Relaxed surfaces of ZrGa2 (P63/mmc)

Miller indices refer to the conventional cell with roughly a = 5.3 Å, c = 8.7 Å. A slab's termination, or an adsorbate's site, needn't be the most stable one. Unless it was free, the lattice is the bulk crystal's, which may come from another functional.

A (20-23) slab (48 Ga and 24 Zr atoms), relaxed in r2SCAN with the first 28 atoms held:
72
Lattice="5.198 0 0 2.599 22.0604 0 0 0 26.6433" pbc="T T F"
Zr 5.198 16.084 11.541
Zr 2.599 8.972 11.728
Ga 2.599 4.141 11.782
Zr 5.198 21.37 11.837
Zr 2.599 14.258 12.024
Ga 1.258 6.339 12.505
Ga 3.94 6.339 12.505
Ga 2.599 17.325 12.561
Ga 2.599 19.997 12.672
Ga 5.198 0.608 12.783
Ga 3.857 11.595 12.839
Ga 6.539 11.595 12.839
Zr 5.198 3.676 13.32
Zr 5.198 18.625 13.507
Zr 5.198 8.961 13.617
Ga 5.198 13.793 13.562
Zr 2.599 1.85 13.804
Ga 2.599 4.917 14.341
Ga 3.857 15.991 14.285
Ga 6.539 15.991 14.285
Ga 2.599 7.589 14.452
Ga 2.599 10.261 14.563
Ga 3.94 21.247 14.619
Ga 6.457 21.247 14.619
Zr 2.599 13.328 15.1
Ga 5.198 1.385 15.342
Zr 5.198 6.217 15.287
Zr 2.599 18.614 15.397
Ga 1.287 4.925 7.504
Ga 3.911 4.925 7.504
Ga 5.198 7.008 8.345
Zr 5.198 2.254 8.402
Ga 2.599 0.718 8.782
Ga 1.383 9.229 8.871
Ga 3.815 9.229 8.871
Ga 5.198 20.324 9.003
Ga 2.599 3.46 9.157
Ga 3.895 14.472 9.199
Ga 6.501 14.472 9.199
Zr 2.599 6.53 9.708
Zr 2.599 21.358 9.856
Zr 2.599 11.754 10.089
Ga 2.599 16.517 10.106
Zr 5.198 4.572 10.312
Ga 3.939 18.779 10.619
Ga 6.457 18.779 10.619
Ga 5.198 7.739 10.801
Ga 5.198 10.385 10.833
Ga 5.198 13.079 10.911
Ga 1.279 1.881 11.006
Ga 3.919 1.881 11.006
Zr 5.198 11.44 15.577
Ga 1.306 3.597 16.102
Ga 3.892 3.597 16.102
Ga 5.198 14.508 16.178
Ga 1.233 8.752 16.405
Ga 3.965 8.752 16.405
Ga 5.198 17.337 16.407
Zr 2.599 0.997 16.746
Ga 5.198 19.944 16.654
Zr 2.599 15.74 16.925
Zr 2.599 6.18 17.194
Zr 2.599 21.19 17.186
Ga 2.599 10.951 17.286
Ga 3.904 13.108 17.899
Ga 6.492 13.108 17.899
Ga 5.198 1.857 18.097
Ga 5.198 4.827 18.213
Ga 5.198 7.449 18.406
Zr 5.198 10.488 18.483
Zr 2.599 3.345 18.615
Zr 2.599 8.604 18.917

A (11-23) slab (96 Ga and 48 Zr atoms), relaxed in r2SCAN:
144
Lattice="12.5351 0 0 6.0686 16.8052 0 0 0 26.6258" pbc="T T F"
Ga 6.154 16.514 7.614
Ga 2.924 0.074 7.884
Ga 13.674 4.509 7.911
Ga 10.38 12.87 7.938
Zr 11.066 5.63 8
Ga 12.267 8.454 8.027
Ga 8.352 1.534 8.126
Ga 5.105 9.971 8.125
Zr 7.727 14.171 8.084
Zr 3.616 3.019 8.198
Zr 12.879 11.388 8.235
Ga 2.948 6.136 8.514
Ga 9.673 7.999 8.474
Ga 12.236 14.491 8.471
Ga 0.998 1.974 8.667
Ga 6.606 3.284 8.723
Ga 5.239 7.63 8.73
Ga 14.557 15.993 8.697
Ga 15.89 11.68 8.785
Zr 5.624 0.541 8.908
Zr 14.909 8.94 8.962
Ga 10.348 10.402 8.972
Ga 9.255 3.675 9.146
Zr 7.743 6.135 9.052
Zr 17.154 14.605 9.079
Ga 5.996 12.085 9.186
Zr 10.817 0.983 9.674
Zr 7.494 9.425 9.734
Ga 5.066 5.102 9.791
Ga 14.384 13.505 9.781
Ga 12.073 3.707 9.867
Ga 8.773 12.15 9.887
Ga 7.128 16.365 9.999
Zr 13.036 6.567 10.123
Zr 9.78 14.991 10.121
Ga 3.032 1.208 10.383
Ga 12.165 9.387 10.526
Ga 10.294 5.771 10.708
Ga 5.196 2.806 10.843
Zr 2.42 4.117 10.831
Ga 14.382 11.173 10.84
Zr 11.704 12.503 10.856
Ga 7.019 13.999 10.908
Ga 12.762 15.362 10.893
Zr 7.795 1.373 11.022
Ga 3.458 6.949 10.968
Zr 4.548 9.794 11.055
Ga 6.077 7.172 11.298
Ga 15.356 15.573 11.292
Ga 8.816 7.523 11.563
Ga 10.189 3.168 11.702
Zr 7.534 4.553 11.679
Zr 16.812 12.936 11.721
Ga 6.954 11.528 11.788
Ga 17.993 15.761 11.793
Ga 5.098 0.288 11.871
Zr 12.988 1.785 11.946
Ga 14.392 8.679 11.91
Zr 9.741 10.23 12.021
Ga 12.312 4.731 12.368
Ga 9.093 13.126 12.383
Ga 10.271 0.825 12.756
Ga 7.031 9.196 12.802
Ga 11.208 14.761 12.843
Zr 8.44 16.119 12.764
Ga 3.433 2.138 12.86
Zr 4.588 4.96 12.945
Ga 14.387 6.358 12.906
Zr 11.687 7.693 12.888
Ga 12.71 10.519 12.911
Zr 13.89 13.364 12.955
Ga 6.081 2.327 13.314
Ga 15.358 10.746 13.312
Ga 8.729 2.554 13.714
Zr 9.752 5.38 13.738
Ga 7.052 6.714 13.72
Zr 4.316 8.113 13.681
Zr 13.618 16.514 13.67
Ga 1.873 3.877 13.824
Ga 5.471 10.935 13.766
Ga 16.3 15.117 13.783
Ga 11.168 12.248 13.87
Zr 6.532 13.759 13.862
Ga 18.415 16.752 14.243
Ga 9.127 8.341 14.258
Zr 11.698 2.842 14.605
Ga 7.047 4.393 14.716
Zr 8.451 11.288 14.68
Ga 1.95 1.545 14.838
Ga 16.341 12.785 14.755
Ga 9.515 14.118 14.832
Zr 4.627 0.137 14.905
Zr 13.905 8.52 14.947
Ga 11.25 9.905 14.924
Ga 12.623 5.55 15.063
Ga 2.827 5.901 15.328
Ga 12.151 14.306 15.334
Zr 4.356 3.279 15.57
Zr 13.644 11.7 15.603
Ga 5.446 6.124 15.658
Ga 14.746 14.516 15.733
Ga 7.954 15.879 15.718
Zr 9.735 0.57 15.77
Ga 7.057 1.9 15.786
Zr 6.484 8.956 15.795
Ga 3.708 10.267 15.783
Ga 11.145 7.302 15.918
Ga 9.274 3.686 16.1
Ga 5.872 11.865 16.243
Zr 8.403 6.506 16.503
Zr 17.727 14.887 16.505
Ga 7.844 13.513 16.626
Ga 12.666 0.923 16.739
Ga 3.838 7.971 16.835
Ga 9.366 9.366 16.758
Ga 13.123 16.374 16.845
Zr 1.41 3.648 16.892
Zr 10.622 12.09 16.952
Ga 2.908 0.988 17.44
Ga 12.184 9.398 17.48
Zr 10.353 15.274 17.547
Zr 13.696 6.938 17.574
Ga 11.091 2.671 17.654
Zr 6.53 4.133 17.663
Zr 15.815 12.532 17.718
Ga 5.549 1.393 17.841
Ga 3.665 5.443 17.896
Ga 14.833 9.789 17.903
Ga 12.95 13.885 17.929
Ga 7.906 11.099 17.959
Ga 5.956 6.937 18.112
Ga 11.766 5.074 18.152
Ga 15.272 15.387 18.155
Zr 8.56 1.685 18.391
Zr 5.288 10.054 18.428
Ga 3.798 3.102 18.5
Ga 13.087 11.538 18.5
Zr 7.245 15.707 18.542
Ga 9.172 4.619 18.598
Zr 10.373 7.443 18.625
Ga 11.059 0.203 18.688
Ga 7.765 8.564 18.714
Ga 5.98 12.999 18.742
Ga 8.818 13.364 19.012

A (20-21) slab (80 Ga and 40 Zr atoms), relaxed in r2SCAN:
120
Lattice="10.396 0 0 2.599 18.0151 0 0 0 25.897" pbc="T T F"
Ga 10.397 4.039 7.831
Ga 10.396 1.498 8.006
Zr 2.65 0.232 8.191
Zr 7.747 0.234 8.19
Ga 5.199 1.73 8.187
Ga 9.029 10.72 8.247
Ga 11.766 10.711 8.245
Ga 3.829 10.694 8.261
Ga 6.569 10.7 8.267
Ga 5.208 15.341 8.396
Ga 10.386 15.342 8.398
Zr 2.601 13.639 8.472
Zr 7.794 13.617 8.463
Ga 1.348 6.065 8.665
Ga 9.05 6.066 8.664
Ga 5.197 8.345 8.702
Ga 10.398 8.343 8.678
Ga 3.938 6.033 8.781
Ga 6.461 6.039 8.782
Zr 2.553 3.27 8.892
Zr 7.842 3.268 8.894
Zr 2.6 16.707 9.277
Zr 7.797 16.689 9.316
Ga 5.196 12.687 9.513
Ga 10.397 12.701 9.511
Zr 2.599 8.571 10.037
Zr 7.799 8.574 10.037
Ga 1.234 1.222 10.504
Ga 3.965 1.21 10.53
Ga 6.432 1.209 10.531
Ga 9.163 1.222 10.505
Zr 5.199 4.027 10.558
Ga 5.198 10.193 10.576
Ga 10.397 10.209 10.551
Zr 10.397 4.023 10.71
Ga 5.197 16.874 10.765
Ga 10.397 16.876 10.77
Ga 2.595 5.606 10.882
Ga 7.804 5.606 10.881
Zr 2.599 11.741 10.904
Zr 7.796 11.738 10.912
Ga 3.873 14.578 10.929
Ga 6.524 14.569 10.931
Ga 9.075 14.578 10.935
Ga 11.718 14.588 10.93
Zr 5.198 7.119 11.428
Zr 10.397 7.115 11.398
Ga 2.611 3.084 11.915
Ga 7.785 3.084 11.918
Zr 2.596 17.093 12.367
Zr 7.8 17.081 12.401
Ga 3.939 9.631 12.702
Ga 6.457 9.631 12.703
Ga 9.131 9.624 12.672
Ga 11.661 9.624 12.672
Zr 5.198 12.486 12.718
Zr 10.396 12.485 12.7
Ga 2.595 0.572 12.819
Ga 7.802 0.57 12.825
Ga 2.59 7.32 12.949
Ga 7.806 7.32 12.948
Ga 2.594 14.07 13.072
Ga 7.801 14.068 13.079
Zr 5.198 2.154 13.179
Zr 10.396 2.155 13.197
Ga 1.265 5.016 13.225
Ga 3.939 5.009 13.194
Ga 6.457 5.01 13.195
Ga 9.131 5.017 13.225
Zr 5.195 15.574 13.496
Zr 10.399 15.563 13.53
Ga 2.611 11.557 13.979
Ga 7.785 11.557 13.982
Zr 5.198 7.522 14.469
Zr 10.395 7.526 14.499
Ga 1.321 0.062 14.962
Ga 3.872 0.072 14.966
Ga 6.523 0.062 14.968
Ga 9.074 0.053 14.967
Zr 2.6 2.903 14.986
Zr 7.797 2.9 14.993
Ga 2.593 9.035 15.016
Ga 7.801 9.034 15.015
Ga 2.598 15.779 15.127
Ga 7.798 15.782 15.132
Zr 10.395 10.618 15.187
Ga 5.198 4.448 15.321
Ga 10.395 4.432 15.346
Zr 5.197 10.613 15.339
Ga 3.964 13.432 15.366
Ga 6.431 13.431 15.367
Ga 9.162 13.418 15.394
Ga 11.629 13.418 15.392
Zr 2.597 6.066 15.86
Zr 7.797 6.07 15.86
Ga 10.395 1.94 16.386
Ga 5.2 1.953 16.384
Zr 10.395 15.949 16.62
Zr 5.198 15.966 16.581
Zr 2.554 11.373 17.003
Zr 7.843 11.37 17.005
Ga 3.935 8.602 17.115
Ga 6.458 8.608 17.116
Ga 5.199 6.295 17.195
Ga 10.394 6.298 17.219
Ga 1.346 8.574 17.233
Ga 9.048 8.576 17.232
Zr 2.602 1.023 17.434
Zr 7.795 1.001 17.425
Ga 2.609 17.314 17.499
Ga 7.787 17.315 17.501
Ga 3.827 3.94 17.63
Ga 6.567 3.947 17.636
Ga 1.367 3.921 17.65
Ga 9.026 3.929 17.652
Ga 5.197 12.91 17.71
Zr 2.649 14.407 17.707
Zr 7.746 14.408 17.706
Ga 10.396 13.143 17.891
Ga 10.395 10.601 18.066

A (20-23) slab (96 Ga and 48 Zr atoms), relaxed in r2SCAN:
144
Lattice="10.396 0 0 2.599 22.0604 0 0 0 25.6786" pbc="T T F"
Ga 10.396 1.635 7.567
Ga 5.197 6.528 7.639
Ga 3.912 17.313 7.627
Ga 6.489 17.304 7.619
Ga 9.108 17.306 7.616
Ga 11.682 17.314 7.624
Ga 10.396 6.51 7.67
Zr 5.198 9.114 8.354
Zr 10.396 9.116 8.353
Zr 2.57 2.084 8.473
Zr 7.826 2.081 8.473
Zr 5.199 14.628 8.537
Zr 10.397 14.626 8.539
Ga 5.217 19.377 8.473
Ga 10.38 19.378 8.482
Zr 2.604 7.225 8.777
Zr 7.792 7.226 8.778
Ga 2.598 10.382 8.801
Ga 7.8 10.383 8.799
Ga 3.848 21.648 8.917
Ga 11.749 21.644 8.925
Ga 2.6 12.978 9.035
Ga 7.796 12.979 9.037
Ga 6.568 21.717 8.951
Ga 9.028 21.711 8.961
Ga 2.597 15.822 9.245
Ga 7.799 15.82 9.248
Ga 3.906 4.6 9.267
Ga 6.489 4.599 9.265
Ga 1.287 4.656 9.334
Ga 9.108 4.655 9.33
Zr 2.6 19.023 9.762
Zr 7.797 19.018 9.765
Zr 5.198 11.737 10.043
Zr 10.395 11.735 10.045
Zr 5.198 2.089 10.239
Zr 10.395 2.17 10.336
Ga 5.198 6.779 10.261
Ga 10.395 6.83 10.285
Zr 5.2 16.978 10.408
Zr 10.396 16.977 10.415
Ga 1.365 9.146 10.873
Ga 3.837 9.129 10.868
Ga 6.559 9.13 10.867
Ga 9.03 9.147 10.873
Ga 5.205 20.158 10.914
Ga 10.388 20.152 10.928
Ga 2.578 0.718 11.052
Ga 7.819 0.713 11.056
Ga 9.12 14.3 11.15
Ga 11.674 14.299 11.15
Ga 2.602 3.476 11.213
Ga 7.793 3.478 11.211
Ga 3.92 14.301 11.15
Ga 6.477 14.303 11.152
Zr 2.603 6.434 11.784
Zr 7.791 6.434 11.781
Ga 2.592 16.566 11.86
Ga 7.806 16.567 11.862
Zr 2.601 21.367 11.903
Zr 7.795 21.376 11.893
Zr 2.598 11.713 12.012
Zr 7.8 11.714 12.012
Zr 5.197 4.557 12.272
Zr 10.396 4.588 12.301
Ga 3.931 18.763 12.617
Ga 6.467 18.764 12.622
Ga 5.197 7.672 12.75
Ga 9.134 18.774 12.659
Ga 11.659 18.774 12.651
Ga 10.395 7.684 12.761
Ga 5.198 10.343 12.834
Ga 10.396 10.347 12.845
Ga 5.199 13.006 12.917
Ga 10.397 13.018 12.929
Ga 3.935 1.916 13.027
Ga 6.46 1.916 13.019
Ga 1.267 1.926 13.062
Ga 9.127 1.926 13.057
Zr 5.198 16.102 13.378
Zr 10.397 16.133 13.406
Zr 2.6 8.976 13.666
Zr 7.794 8.976 13.667
Ga 2.606 4.123 13.818
Ga 7.788 4.122 13.816
Zr 5.196 21.383 13.776
Zr 10.398 21.374 13.786
Zr 2.595 14.256 13.895
Zr 7.803 14.255 13.897
Ga 1.278 6.389 14.528
Ga 3.92 6.391 14.529
Ga 6.474 6.39 14.529
Ga 9.117 6.387 14.526
Ga 2.596 17.213 14.466
Ga 7.801 17.212 14.468
Ga 2.62 19.972 14.626
Ga 7.776 19.977 14.623
Ga 5.206 0.538 14.75
Ga 10.389 0.531 14.764
Ga 3.833 11.544 14.805
Ga 6.564 11.542 14.805
Ga 1.361 11.56 14.811
Ga 9.035 11.559 14.811
Zr 5.198 3.713 15.264
Zr 10.394 3.712 15.27
Zr 5.199 18.52 15.342
Ga 5.199 13.859 15.394
Ga 10.396 13.911 15.417
Zr 10.396 18.6 15.44
Zr 5.199 8.955 15.634
Zr 10.396 8.952 15.635
Zr 2.598 1.667 15.916
Zr 7.797 1.672 15.913
Ga 3.911 16.033 16.344
Ga 6.486 16.035 16.348
Ga 2.601 4.868 16.434
Ga 7.795 4.869 16.43
Ga 9.105 16.091 16.413
Ga 11.688 16.09 16.411
Ga 2.598 7.712 16.643
Ga 7.798 7.711 16.641
Ga 9.165 21.039 16.718
Ga 11.625 21.033 16.727
Ga 3.949 21.102 16.762
Ga 6.444 21.106 16.754
Ga 2.6 10.307 16.877
Ga 7.794 10.307 16.879
Zr 2.594 13.465 16.902
Zr 7.802 13.464 16.901
Zr 5.197 6.064 17.139
Zr 10.395 6.062 17.141
Ga 5.214 1.311 17.197
Ga 10.377 1.313 17.205
Zr 2.629 18.605 17.206
Zr 7.768 18.609 17.206
Zr 5.198 11.573 17.326
Zr 10.396 11.576 17.324
Ga 5.198 14.179 18.009
Ga 10.397 14.162 18.04
Ga 1.286 3.377 18.051
Ga 3.912 3.375 18.054
Ga 6.486 3.384 18.062
Ga 9.105 3.386 18.059
Ga 5.198 19.055 18.111
